Relaxed structures from a DFT study of these cases:
- solid C8H12Si (SMILES C=C[Si](C=C)(C=C)C=C); molecular crystal, 8 formula units per primitive cell
- gaseous C8H12Si (SMILES C=C[Si](C=C)(C=C)C=C); 8 formula units per primitive cell

They can include metastable forms, forms that only their symmetry keeps from distorting, and reference structures, such as a clean host or a free molecule. Many lattices were held, and may come from another functional.

The crystal (C8H12Si), relaxed in rev-vdW-DF2 with the lattice free:
{"group": "Pbca", "cell": {"a": 8.951, "b": 19.997, "c": 9.715}, "sites": [["C", "8c", 0.0265, 0.0315, 0.7401], ["C", "8c", 0.0455, 0.5838, 0.7048], ["C", "8c", 0.0835, 0.2187, 0.8763], ["C", "8c", 0.1278, 0.2283, 0.7459], ["C", "8c", 0.129, 0.6444, 0.4256], ["C", "8c", 0.1783, 0.6232, 0.04], ["C", "8c", 0.1862, 0.095, 0.0313], ["C", "8c", 0.2464, 0.1072, 0.4226], ["H", "8c", 0.017, 0.5053, 0.8507], ["H", "8c", 0.0862, 0.6001, 0.0968], ["H", "8c", 0.0899, 0.2385, 0.447], ["H", "8c", 0.1122, 0.6809, 0.3421], ["H", "8c", 0.1259, 0.1877, 0.6699], ["H", "8c", 0.1312, 0.0121, 0.7829], ["H", "8c", 0.1498, 0.5999, 0.7546], ["H", "8c", 0.1533, 0.6712, 0.9906], ["H", "8c", 0.1638, 0.1121, 0.3398], ["H", "8c", 0.1678, 0.0469, 0.0838], ["H", "8c", 0.1692, 0.2233, 0.2088], ["H", "8c", 0.2216, 0.0699, 0.5022], ["Si", "8c", 0.0228, 0.1351, 0.9431]]}

A free molecule (8 C, 12 H and 1 Si atoms), relaxed in rev-vdW-DF2:
21
pbc="F F F"
H 1.073 2.465 -0.923
H 2.678 2.709 -0.021
H 1.897 -2.727 -1.842
H 2.42 -1.024 -1.315
H -1.22 -0.246 -2.44
H -2.445 1.149 -2.386
H -2.669 -0.192 1.691
H -2.223 -0.854 3.366
H 2.302 0.673 1.265
H -0.222 -2.474 -0.655
H -1.789 1.676 -0.097
H 0.129 -0.956 2.738
C 1.78 2.102 -0.17
C 1.658 -1.809 -1.296
C -1.673 0.569 -1.869
C -1.887 -0.544 2.371
C 1.55 0.979 0.524
C 0.501 -1.646 -0.64
C -1.297 0.839 -0.612
C -0.6 -0.591 2.001
Si 0.035 -0.099 0.31
